Relaxed structures from a DFT study of a regular Si-Si bond near the interface of SiO2 on Si0.5Ge0.5(001) strained to Si

They can include metastable forms and reference structures, such as a clean host or a free molecule. Learned potentials proposed many of the starting structures, and made any amorphous part.

A periodic cell (Ge44H6O69Si89, charge +2), relaxed in r2SCAN:
208
Lattice="10.8886 0 0 0 10.8886 0 0.5626 0.159 30.5215" pbc="T T T"
O 2.865 8.157 0.13
O 8.377 2.663 0.255
Si 4.407 4.15 0.629
Si 1.691 7.086 0.579
Si 3.941 9.318 0.602
Si 1.311 1.245 0.702
Si 9.136 9.099 0.739
Si 7.285 1.536 0.762
Si 9.441 3.78 0.841
Si 7.499 7.342 0.751
Si 2.798 5.393 1.859
Ge 5.617 8.223 1.93
Ge 5.721 2.795 2.047
Si 8.302 5.49 1.995
Ge 0.137 8.23 1.958
Si 2.809 10.873 1.984
Si 8.278 10.814 2.117
Ge 0.101 2.631 2.176
Ge 4.212 1.381 3.343
Ge 4.2 6.76 3.296
Si 1.529 4.081 3.385
Ge 9.708 6.787 3.417
Si 1.49 9.551 3.42
Si 7.015 4.153 3.475
Si 6.872 9.544 3.474
Ge 9.618 1.26 3.556
Si 2.871 8.168 4.733
Si 2.879 2.754 4.772
Ge 0.161 5.388 4.838
Ge 5.54 5.424 4.827
Si 8.298 8.182 4.782
Si 8.316 2.756 4.853
Ge 0.141 10.801 4.925
Ge 5.519 10.887 4.855
Ge 1.546 1.378 6.219
Ge 6.951 1.379 6.232
Si 4.174 4.067 6.227
Ge 1.556 6.806 6.199
Ge 6.962 6.815 6.21
Si 4.148 9.502 6.209
Si 9.656 4.065 6.252
Si 9.601 9.476 6.26
Ge 5.565 2.751 7.639
Si 2.843 5.403 7.628
Si 8.284 5.401 7.61
Ge 5.569 8.203 7.623
Ge 11.021 8.154 7.625
Si 2.829 10.839 7.619
Si 8.272 10.849 7.631
Ge 0.153 2.741 7.658
Ge 4.178 1.33 9.014
Ge 9.621 1.341 9.037
Si 6.956 4.08 9.031
Ge 4.186 6.787 9.028
Ge 9.623 6.768 9.024
Si 1.495 9.51 9.027
Si 1.521 4.082 9.065
Si 6.943 9.528 9.051
Si 2.88 2.729 10.426
Si 8.272 2.735 10.431
Ge 5.587 5.41 10.447
Si 2.833 8.173 10.419
Si 8.285 8.161 10.413
Ge 10.995 10.819 10.445
Ge 10.987 5.392 10.463
Ge 5.546 10.853 10.457
Ge 1.541 1.33 11.807
Si 4.21 4.061 11.841
Ge 1.495 6.804 11.85
Si 4.169 9.484 11.834
Si 9.584 9.489 11.831
Ge 6.93 1.369 11.864
Si 9.566 4.078 11.851
Ge 6.972 6.796 11.87
Ge 10.984 2.704 13.147
Si 2.878 5.405 13.202
Si 2.843 10.812 13.235
Si 8.22 10.793 13.221
Ge 5.592 2.792 13.323
Si 8.267 5.406 13.322
Ge 5.564 8.182 13.255
Ge 10.945 8.165 13.258
Ge 9.618 1.28 14.536
Si 1.464 4.085 14.514
Si 1.482 9.476 14.629
Ge 4.273 1.25 14.665
Ge 4.198 6.767 14.651
Ge 9.596 6.795 14.748
Si 6.911 9.505 14.697
Si 6.976 4.096 14.805
Si 2.543 2.415 15.734
Si 11.034 10.874 15.92
Si 8.409 2.666 16.039
Si 2.805 8.136 16.01
Ge 11.109 5.414 16.052
Si 8.242 8.211 16.137
Ge 5.534 5.449 16.202
Ge 5.617 10.848 16.211
O 1.289 1.326 16.48
Si 10.078 3.739 17.341
Si 7.29 1.183 17.445
O 2.647 2.985 17.436
Si 1.745 6.594 17.421
Si 3.945 9.601 17.391
Si 9.453 9.813 17.439
Si 3.873 4.362 17.668
Si 0.969 2.32 17.841
Ge 6.795 7.099 17.776
O 8.405 10.971 17.946
H 2.984 10.577 17.989
O 2.839 5.532 18.072
O 6.72 2.008 18.725
H 9.685 4.109 18.71
O 1 7.249 18.693
O 4.82 3.84 18.848
O 9.982 9.056 18.78
Si 5.28 8.554 18.94
O 0.693 1.322 19.056
O 7.442 4.482 19.363
O 9.49 6.483 19.431
Si 6.265 3.368 19.469
Si 10.566 7.706 19.492
Si 7.926 6.03 19.669
O 5.926 9.851 19.72
O 4.721 7.533 20.091
Si 11.097 1.242 20.653
O 9.489 1.187 20.912
O 5.946 3.064 20.995
O 11.027 8.118 20.977
O 0.787 2.615 21.224
Si 5.714 10.414 21.24
O 0.822 10.736 21.201
O 7.73 6.271 21.26
O 4.7 0.777 21.352
O 3.346 2.985 21.558
Si 4.599 7.681 21.718
O 7.153 10.937 21.711
Si 4.779 2.321 21.845
O 1.67 4.991 21.924
Si 11.006 9.443 21.919
Si 8.686 0.326 22.07
Si 1.881 3.382 22.14
O 3.07 7.325 22.087
O 5.064 9.194 22.091
O 9.447 9.792 22.172
O 5.54 6.644 22.5
Si 7.036 6.087 22.731
Si 2.373 6.097 22.887
O 7.021 4.533 23.191
O 0.866 9.161 23.303
O 5.253 2.503 23.373
O 8.74 1.088 23.48
O 1.608 2.849 23.627
O 3.515 5.254 23.658
O 7.745 6.973 23.874
O 1.353 6.684 23.979
Si 6.25 3.501 24.19
H 2.024 3.261 24.394
Si 0.699 8.07 24.494
O 10.04 7.783 24.751
Si 8.152 1.221 24.986
O 7.257 2.571 25.033
O 5.383 4.39 25.22
Si 3.956 5.135 25.205
Si 8.619 7.225 25.221
O 7.275 10.785 25.366
O 2.783 4.211 25.843
O 1.391 8.616 25.822
O 4.063 6.6 25.855
O 9.41 1.419 25.976
O 8.765 5.811 26.01
O 7.985 8.359 26.191
O 5.474 8.851 26.193
Si 6.925 9.569 26.401
H 2.829 10.628 26.365
O 0.804 2.682 26.67
Si 4.587 7.697 26.931
Si 2.175 9.458 26.962
Si 10.197 2.226 27.132
Si 2.072 3.559 27.144
O 9.383 3.596 27.466
Si 9.001 5.177 27.486
O 3.303 8.445 27.578
O 3.159 2.609 27.86
O 5.297 4.187 27.934
O 6.954 10.212 27.893
O 5.46 6.871 28.029
O 1.665 4.769 28.121
O 1.121 9.959 28.086
O 10.216 6.021 28.181
O 5.434 1.48 28.255
O 7.634 5.35 28.326
O 10.361 1.182 28.367
Si 4.608 2.838 28.532
Si 6.052 5.471 28.602
Si 6.192 0.242 28.985
Si 0.604 5.535 29.061
Si 11.027 10.768 29.081
O 9.914 9.746 29.687
O 1.41 6.739 29.78
H 7.766 7.268 29.842
O 5.125 10.21 29.796
O 7.272 0.9 29.984
O 4.456 3.132 30.121
O 10.921 4.482 30.136
H 2.444 2.305 30.225
O 5.78 5.398 30.21
O 0.936 0.342 30.406

A periodic cell (Ge44H6O69Si89, charge +2), relaxed in r2SCAN:
208
Lattice="10.8886 0 0 0 10.8886 0 0.5626 0.159 30.5215" pbc="T T T"
O 2.889 8.195 0.122
O 8.412 2.698 0.242
Si 1.717 7.113 0.534
Si 1.351 1.245 0.649
Si 4.434 4.159 0.581
Si 3.967 9.351 0.594
Si 7.326 1.558 0.719
Si 7.532 7.363 0.729
Si 9.171 9.12 0.714
Si 9.483 3.815 0.808
Si 2.845 5.427 1.833
Ge 0.176 8.261 1.941
Ge 5.661 8.257 1.915
Si 2.855 0.027 1.98
Ge 5.762 2.821 2.014
Si 8.351 5.525 1.985
Ge 0.166 2.662 2.13
Si 8.337 10.85 2.098
Ge 4.271 1.423 3.323
Si 1.586 4.117 3.347
Ge 4.249 6.796 3.264
Si 7.061 4.179 3.432
Ge 9.764 6.823 3.398
Si 1.538 9.585 3.388
Si 6.929 9.583 3.444
Ge 9.683 1.306 3.516
Si 2.934 8.214 4.729
Ge 5.595 0.053 4.842
Si 2.953 2.815 4.763
Si 8.38 2.803 4.84
Ge 0.238 5.436 4.822
Ge 5.614 5.478 4.804
Si 8.365 8.232 4.777
Ge 0.21 10.852 4.91
Ge 1.624 1.433 6.181
Ge 7.027 1.427 6.217
Si 4.264 4.133 6.207
Si 9.735 4.114 6.219
Ge 1.628 6.852 6.186
Ge 7.033 6.859 6.184
Si 9.677 9.531 6.24
Si 4.226 9.558 6.181
Ge 0.247 2.801 7.641
Ge 5.665 2.821 7.646
Si 2.946 5.48 7.638
Si 8.378 5.463 7.598
Ge 0.222 8.219 7.632
Ge 5.65 8.26 7.611
Si 2.927 10.919 7.607
Si 8.366 10.916 7.639
Ge 4.272 1.408 9.002
Ge 9.739 1.404 9.021
Si 1.627 4.139 9.037
Si 7.08 4.143 9.028
Ge 9.711 6.826 9.008
Ge 4.275 6.881 9.036
Si 1.589 9.606 9.001
Si 7.03 9.582 9.025
Si 2.969 2.794 10.444
Si 8.444 2.818 10.45
Ge 0.227 5.468 10.445
Ge 5.691 5.482 10.434
Si 8.382 8.229 10.414
Si 2.938 8.322 10.434
Ge 5.656 10.932 10.445
Ge 0.221 10.903 10.473
Ge 1.649 1.401 11.85
Ge 7.097 1.414 11.802
Si 4.318 4.139 11.817
Ge 1.578 6.94 11.79
Ge 7.073 6.863 11.849
Si 9.696 9.549 11.828
Si 9.789 4.127 11.884
Si 4.255 9.65 11.872
Si 2.97 5.567 13.114
Ge 5.747 2.815 13.225
Ge 5.666 8.293 13.217
Si 8.367 10.872 13.232
Ge 0.321 2.788 13.308
Si 8.436 5.482 13.262
Ge 11.057 8.249 13.292
Si 2.947 0.08 13.375
Ge 9.768 1.31 14.589
Si 7.132 4.147 14.646
Si 1.763 4.25 14.57
Ge 4.289 6.893 14.577
Ge 4.365 1.52 14.726
Si 1.569 9.546 14.705
Si 7.003 9.58 14.67
Ge 9.685 6.854 14.751
Si 3.649 3.53 15.827
Si 8.446 2.709 15.986
Ge 5.529 5.342 15.964
Ge 11.177 5.418 16.023
Si 2.877 8.129 16.06
Si 8.227 8.196 16.14
Ge 5.658 10.923 16.136
Si 11.107 10.886 16.079
O 1.228 1.115 16.795
Si 10.131 3.703 17.264
Si 7.299 1.218 17.393
Si 4.033 9.659 17.367
Si 1.754 6.556 17.47
Si 9.426 9.798 17.451
Ge 6.735 6.988 17.698
O 8.376 10.98 17.905
Si 0.833 2.156 18
Si 3.291 3.899 18.048
H 3.087 10.627 17.987
O 2.762 5.449 18.14
H 9.621 4.242 18.534
O 6.649 2.015 18.65
O 2.166 2.866 18.638
O 0.951 7.282 18.673
O 4.732 3.857 18.793
O 9.874 9.02 18.815
Si 5.3 8.519 18.918
O 10.994 1.214 19.097
Si 6.141 3.342 19.425
O 7.344 4.437 19.393
O 9.435 6.429 19.397
Si 10.495 7.666 19.479
Si 7.87 5.975 19.629
O 5.975 9.732 19.813
O 4.628 7.488 20.005
Si 10.801 1.145 20.7
O 5.801 2.978 20.94
O 10.924 8.027 20.989
O 9.215 1.064 21.051
O 7.675 6.271 21.222
O 0.61 10.665 21.23
O 4.616 0.677 21.34
O 0.584 2.474 21.291
Si 5.605 10.291 21.308
O 3.205 2.843 21.589
Si 4.462 7.572 21.628
Si 4.669 2.226 21.817
O 1.529 4.842 21.938
Si 10.875 9.344 21.937
O 2.94 7.16 21.966
O 6.973 10.757 22.002
Si 1.725 3.226 22.143
O 4.841 9.084 22.079
Si 8.532 0.155 22.215
O 9.31 9.626 22.261
O 5.437 6.558 22.41
Si 6.943 6.038 22.659
Si 2.265 5.971 22.832
O 6.954 4.477 23.109
O 5.189 2.438 23.338
O 0.804 9.075 23.296
O 8.736 0.939 23.602
O 3.449 5.181 23.605
O 1.493 2.741 23.663
O 7.601 6.906 23.862
O 1.301 6.592 23.964
Si 6.193 3.45 24.119
H 1.979 3.166 24.377
Si 0.62 7.969 24.458
O 9.951 7.684 24.665
Si 8.096 1.203 25.048
O 7.213 2.557 24.995
Si 3.923 5.102 25.135
O 5.344 4.353 25.163
Si 8.528 7.17 25.162
O 7.19 10.798 25.455
O 2.765 4.194 25.824
O 4.048 6.571 25.789
O 1.252 8.497 25.836
O 8.711 5.777 25.99
O 9.328 1.43 26.073
O 7.932 8.321 26.149
O 5.423 8.845 26.204
H 2.756 10.51 26.206
Si 6.885 9.529 26.414
O 0.788 2.681 26.697
Si 4.536 7.661 26.882
Si 2.106 9.384 26.882
Si 2.074 3.554 27.126
Si 10.179 2.242 27.167
O 9.387 3.62 27.518
Si 8.999 5.198 27.47
O 3.235 8.386 27.526
O 3.176 2.611 27.842
O 5.346 4.17 27.907
O 6.953 10.132 27.933
O 5.416 6.851 27.993
O 1.123 9.975 28.036
O 1.692 4.774 28.109
O 10.235 6.051 28.134
O 5.467 1.475 28.227
O 7.65 5.402 28.339
O 10.38 1.213 28.418
Si 4.634 2.833 28.493
Si 6.059 5.48 28.562
Si 6.219 0.241 28.963
Si 0.624 5.569 29.009
Si 11.057 10.773 29.056
O 1.434 6.772 29.742
O 9.944 9.748 29.667
H 7.804 7.281 29.823
O 5.132 10.263 29.806
O 7.31 0.914 29.954
H 2.467 2.287 30.148
O 4.482 3.133 30.091
O 10.942 4.537 30.11
O 5.788 5.418 30.176
O 0.988 0.305 30.395

A periodic cell (Ge44H6O69Si89, charge -1, net moment 1 μB), relaxed in r2SCAN:
208
Lattice="10.8886 0 0 0 10.8886 0 0.5626 0.159 30.5215" pbc="T T T"
O 2.887 8.165 0.124
O 8.403 2.676 0.241
Si 4.42 4.145 0.631
Si 1.713 7.093 0.579
Si 3.954 9.324 0.633
Si 1.347 1.236 0.701
Si 7.311 1.547 0.755
Si 9.468 3.791 0.838
Si 7.528 7.354 0.759
Si 9.167 9.104 0.752
Si 2.824 5.403 1.855
Ge 5.649 8.238 1.938
Ge 5.755 2.805 2.04
Si 8.341 5.504 1.996
Ge 0.172 8.24 1.963
Si 2.84 10.885 2.006
Si 8.313 10.832 2.111
Ge 0.137 2.641 2.161
Ge 4.256 1.397 3.35
Ge 4.233 6.77 3.296
Si 1.566 4.095 3.382
Ge 9.747 6.8 3.423
Si 1.523 9.563 3.432
Si 7.054 4.165 3.466
Si 6.913 9.565 3.475
Ge 9.658 1.276 3.553
Si 2.916 8.188 4.739
Si 2.935 2.787 4.769
Si 8.364 2.779 4.849
Ge 0.214 5.412 4.842
Ge 5.592 5.443 4.817
Si 8.347 8.209 4.784
Ge 5.575 0.026 4.862
Ge 0.189 10.83 4.929
Ge 1.608 1.413 6.205
Ge 7.009 1.409 6.241
Si 4.238 4.097 6.231
Si 9.712 4.085 6.248
Ge 1.61 6.832 6.21
Ge 7.013 6.834 6.199
Si 4.203 9.527 6.208
Si 9.655 9.501 6.265
Ge 0.228 2.775 7.648
Si 2.92 5.443 7.633
Si 8.348 5.434 7.598
Ge 0.198 8.194 7.638
Ge 5.632 8.227 7.612
Si 2.9 10.89 7.608
Si 8.341 10.886 7.637
Ge 5.638 2.792 7.652
Ge 4.247 1.371 9.019
Ge 9.711 1.375 9.032
Si 7.046 4.12 9.043
Ge 4.25 6.84 9.042
Ge 9.686 6.791 9.019
Si 1.566 9.579 9.019
Si 7.006 9.552 9.036
Si 1.603 4.114 9.055
Si 2.949 2.767 10.437
Si 8.409 2.789 10.432
Ge 0.195 5.435 10.442
Ge 5.657 5.449 10.438
Si 8.362 8.2 10.404
Si 2.917 8.281 10.415
Ge 5.626 10.883 10.437
Ge 0.193 10.875 10.466
Ge 7.062 1.381 11.792
Si 4.287 4.106 11.835
Ge 1.561 6.905 11.793
Si 9.672 9.517 11.831
Ge 1.624 1.374 11.851
Si 9.744 4.099 11.881
Ge 7.047 6.841 11.85
Si 4.231 9.592 11.872
Si 2.943 5.535 13.121
Ge 5.713 2.772 13.215
Ge 5.637 8.25 13.224
Si 8.336 10.843 13.206
Ge 0.277 2.768 13.272
Si 8.391 5.448 13.252
Ge 11.04 8.22 13.276
Si 2.925 10.913 13.339
Ge 9.745 1.277 14.565
Si 7.063 4.128 14.633
Si 1.707 4.21 14.551
Ge 4.296 6.815 14.6
Ge 4.315 1.463 14.703
Ge 9.647 6.84 14.735
Si 1.554 9.514 14.701
Si 6.98 9.563 14.665
Si 3.607 3.486 15.743
Si 8.42 2.695 15.928
Ge 5.474 5.245 16.03
Ge 11.147 5.414 15.995
Si 2.885 8.108 16.041
Si 8.24 8.226 16.127
Ge 5.639 10.912 16.127
Si 11.099 10.876 16.054
O 1.208 1.102 16.797
Si 10.088 3.697 17.223
Si 7.297 1.223 17.366
Si 1.75 6.541 17.43
Si 4.034 9.631 17.372
Si 9.428 9.809 17.415
Ge 6.769 7.066 17.703
O 8.376 0.099 17.901
Si 0.803 2.171 17.964
Si 3.275 3.871 17.971
H 3.08 10.593 17.994
O 2.748 5.424 18.104
H 9.552 4.215 18.494
O 6.689 2.051 18.638
O 2.135 2.87 18.615
O 0.967 7.263 18.664
O 4.683 3.801 18.793
O 9.893 9.025 18.787
Si 5.366 8.56 18.914
O 10.965 1.255 19.099
Si 6.127 3.367 19.392
O 7.289 4.505 19.416
O 9.46 6.422 19.429
Si 10.507 7.669 19.444
Si 7.86 6.044 19.617
O 5.959 9.808 19.845
O 4.695 7.528 20.032
Si 10.782 1.189 20.69
O 5.803 2.983 20.923
O 10.942 8.057 20.961
O 9.201 1.115 21.078
O 7.702 6.299 21.245
O 0.587 10.708 21.233
O 0.57 2.51 21.304
Si 5.588 10.333 21.333
O 4.577 0.702 21.392
O 3.199 2.889 21.59
Si 4.501 7.603 21.636
Si 4.663 2.265 21.803
O 1.526 4.881 21.948
Si 10.853 9.368 21.899
O 2.974 7.183 21.975
O 6.949 10.822 22.043
Si 1.718 3.263 22.137
O 4.858 9.113 22.122
Si 8.52 0.178 22.216
O 9.281 9.639 22.215
O 5.457 6.588 22.452
Si 6.968 6.064 22.665
Si 2.28 6.005 22.832
O 6.97 4.502 23.129
O 5.175 2.486 23.331
O 0.762 9.11 23.277
O 8.757 0.91 23.632
O 3.441 5.198 23.624
O 1.49 2.782 23.663
O 7.628 6.919 23.884
O 1.31 6.638 23.956
Si 6.194 3.472 24.117
H 1.983 3.204 24.373
Si 0.624 8.013 24.45
O 9.969 7.707 24.717
O 7.208 2.554 24.979
Si 8.089 1.2 25.059
O 5.347 4.367 25.173
Si 3.919 5.106 25.151
Si 8.539 7.184 25.191
O 7.173 10.804 25.477
O 2.764 4.19 25.837
O 4.036 6.571 25.811
O 1.292 8.562 25.801
O 8.718 5.791 26.019
O 9.313 1.439 26.09
O 7.931 8.336 26.17
O 5.419 8.836 26.225
H 2.79 10.547 26.279
Si 6.874 9.535 26.443
O 0.778 2.681 26.706
Si 4.529 7.656 26.909
Si 2.113 9.408 26.907
Si 2.063 3.556 27.144
Si 10.171 2.241 27.19
O 9.38 3.622 27.525
Si 8.992 5.201 27.501
O 3.225 8.385 27.54
O 3.161 2.614 27.86
O 5.332 4.157 27.92
O 5.405 6.837 28.01
O 1.096 9.971 28.036
O 6.934 10.136 27.954
O 1.669 4.783 28.108
O 5.435 1.457 28.241
O 10.223 6.049 28.17
O 7.63 5.39 28.345
O 10.372 1.203 28.424
Si 4.619 2.824 28.525
Si 6.042 5.464 28.595
Si 6.194 0.234 29.004
Si 0.612 5.556 29.051
Si 11.047 10.766 29.087
O 9.939 9.743 29.69
O 1.426 6.753 29.771
H 7.793 7.288 29.848
O 5.113 10.242 29.827
O 7.289 0.921 29.967
O 4.479 3.125 30.111
O 10.929 4.496 30.115
H 2.472 2.284 30.209
O 5.77 5.401 30.197
O 1.001 0.309 30.391

A periodic cell (Ge44H6O69Si89, charge -2), relaxed in r2SCAN:
208
Lattice="10.8886 0 0 0 10.8886 0 0.5626 0.159 30.5215" pbc="T T T"
O 2.889 8.161 0.115
O 8.406 2.671 0.236
Si 4.418 4.143 0.645
Si 1.716 7.094 0.591
Si 3.951 9.319 0.643
Si 1.354 1.236 0.713
Si 7.314 1.547 0.765
Si 9.467 3.784 0.849
Si 7.527 7.354 0.771
Si 9.161 9.102 0.758
Si 2.822 5.399 1.86
Ge 5.648 8.239 1.945
Ge 5.757 2.802 2.046
Si 8.344 5.497 1.997
Ge 0.168 8.242 1.965
Si 2.84 10.878 2.01
Si 8.312 10.825 2.114
Ge 0.136 2.634 2.168
Ge 4.231 6.769 3.302
Ge 4.255 1.392 3.351
Si 1.569 4.085 3.382
Ge 9.746 6.797 3.425
Si 1.523 9.557 3.435
Si 7.06 4.159 3.469
Si 6.916 9.56 3.482
Ge 9.653 1.269 3.561
Si 2.913 8.186 4.739
Si 2.935 2.782 4.764
Ge 0.213 5.401 4.84
Ge 5.591 5.43 4.814
Si 8.345 8.203 4.782
Si 8.362 2.777 4.85
Ge 0.189 10.819 4.93
Ge 5.573 10.905 4.863
Ge 1.614 1.403 6.205
Ge 7.01 1.4 6.241
Si 4.237 4.086 6.229
Ge 1.612 6.821 6.209
Ge 7.018 6.82 6.197
Si 4.199 9.517 6.21
Si 9.713 4.075 6.25
Si 9.652 9.491 6.264
Ge 0.227 2.764 7.644
Si 2.919 5.427 7.628
Si 8.35 5.419 7.6
Ge 0.198 8.187 7.632
Ge 5.631 8.217 7.604
Si 2.901 10.875 7.608
Si 8.339 10.872 7.632
Ge 5.635 2.784 7.651
Ge 4.245 1.361 9.017
Ge 9.705 1.367 9.028
Si 7.043 4.111 9.044
Ge 4.245 6.828 9.035
Ge 9.686 6.785 9.016
Si 7.004 9.54 9.03
Si 1.566 9.569 9.017
Si 1.6 4.103 9.05
Si 2.948 2.762 10.432
Si 8.405 2.78 10.425
Ge 0.195 5.424 10.435
Ge 5.65 5.438 10.434
Si 8.359 8.194 10.4
Si 2.913 8.269 10.409
Ge 5.622 10.862 10.426
Ge 11.078 10.865 10.46
Ge 1.625 1.363 11.845
Ge 7.06 1.36 11.781
Si 4.284 4.096 11.838
Ge 7.042 6.832 11.844
Ge 1.565 6.89 11.793
Si 9.672 9.505 11.828
Si 9.741 4.092 11.872
Si 4.225 9.578 11.862
Si 2.945 5.521 13.129
Ge 5.709 2.754 13.205
Si 8.386 5.438 13.245
Ge 5.63 8.238 13.223
Si 8.334 10.827 13.197
Ge 0.273 2.761 13.26
Ge 11.043 8.212 13.271
Si 2.922 10.894 13.327
Si 1.695 4.198 14.548
Ge 9.742 1.268 14.552
Si 7.044 4.122 14.617
Ge 4.302 6.795 14.609
Ge 4.306 1.444 14.694
Ge 9.639 6.838 14.729
Si 1.556 9.505 14.698
Si 6.978 9.556 14.661
Si 3.604 3.473 15.716
Si 8.414 2.69 15.907
Ge 5.465 5.214 16.044
Ge 11.141 5.414 15.985
Si 2.891 8.105 16.041
Si 11.1 10.873 16.044
Si 8.245 8.233 16.125
Ge 5.639 10.906 16.122
O 1.201 1.099 16.797
Si 10.077 3.697 17.206
Si 7.3 1.224 17.355
Si 1.751 6.535 17.421
Si 4.037 9.63 17.375
Si 9.431 9.811 17.401
Ge 6.766 7.091 17.702
O 8.383 0.103 17.896
Si 3.274 3.862 17.947
Si 0.794 2.177 17.951
H 3.088 10.6 17.993
O 2.749 5.416 18.092
H 9.534 4.208 18.48
O 6.704 2.062 18.631
O 2.127 2.872 18.603
O 0.972 7.251 18.666
O 4.67 3.782 18.794
O 9.907 9.029 18.776
Si 5.39 8.584 18.918
O 10.956 1.272 19.099
Si 6.126 3.374 19.38
O 7.274 4.525 19.42
O 9.463 6.425 19.433
Si 10.51 7.669 19.433
Si 7.854 6.067 19.61
O 5.953 9.843 19.862
O 4.719 7.551 20.044
Si 10.778 1.207 20.686
O 5.808 2.981 20.916
O 10.942 8.067 20.953
O 9.198 1.137 21.087
O 7.71 6.308 21.249
O 0.579 10.723 21.231
O 0.569 2.524 21.306
Si 5.584 10.353 21.348
O 4.562 0.713 21.418
O 3.2 2.912 21.583
Si 4.517 7.618 21.644
Si 4.662 2.282 21.799
Si 10.845 9.378 21.885
O 1.528 4.898 21.951
O 2.988 7.197 21.981
Si 1.72 3.279 22.133
O 4.869 9.126 22.143
O 6.943 10.854 22.06
Si 8.518 0.193 22.218
O 9.271 9.649 22.2
O 5.467 6.602 22.468
Si 6.98 6.075 22.667
Si 2.286 6.021 22.832
O 6.978 4.513 23.135
O 5.168 2.511 23.329
O 0.749 9.124 23.269
O 8.768 0.909 23.641
O 3.441 5.21 23.63
O 1.497 2.794 23.659
O 7.646 6.926 23.888
O 1.313 6.657 23.952
Si 6.195 3.485 24.117
H 1.992 3.215 24.369
Si 0.63 8.033 24.447
O 9.979 7.724 24.739
O 7.204 2.555 24.973
Si 8.089 1.203 25.063
O 5.35 4.378 25.176
Si 3.919 5.113 25.157
Si 8.547 7.193 25.201
O 7.172 10.807 25.48
O 2.765 4.193 25.84
O 4.032 6.577 25.818
O 1.316 8.591 25.784
O 8.728 5.8 26.026
O 9.308 1.447 26.096
O 7.932 8.342 26.177
O 5.42 8.837 26.23
H 2.811 10.564 26.302
Si 6.873 9.54 26.452
O 0.778 2.683 26.705
Si 4.529 7.659 26.918
Si 2.122 9.423 26.913
Si 2.062 3.56 27.148
Si 10.171 2.245 27.196
O 9.382 3.628 27.526
Si 8.995 5.207 27.511
O 3.225 8.391 27.544
O 3.162 2.618 27.86
O 5.332 4.157 27.922
O 5.404 6.836 28.014
O 1.091 9.978 28.029
O 6.932 10.142 27.959
O 1.663 4.787 28.107
O 5.429 1.455 28.244
O 10.224 6.052 28.181
O 7.627 5.392 28.343
O 10.372 1.204 28.424
Si 4.619 2.825 28.533
Si 6.04 5.462 28.605
Si 6.191 0.236 29.016
Si 0.612 5.554 29.066
Si 11.048 10.769 29.093
O 9.943 9.744 29.692
O 1.43 6.75 29.778
O 5.112 10.239 29.833
H 7.783 7.286 29.862
O 7.287 0.929 29.968
O 4.48 3.127 30.115
O 10.928 4.488 30.118
H 2.478 2.287 30.224
O 5.769 5.398 30.202
O 1.012 0.317 30.384
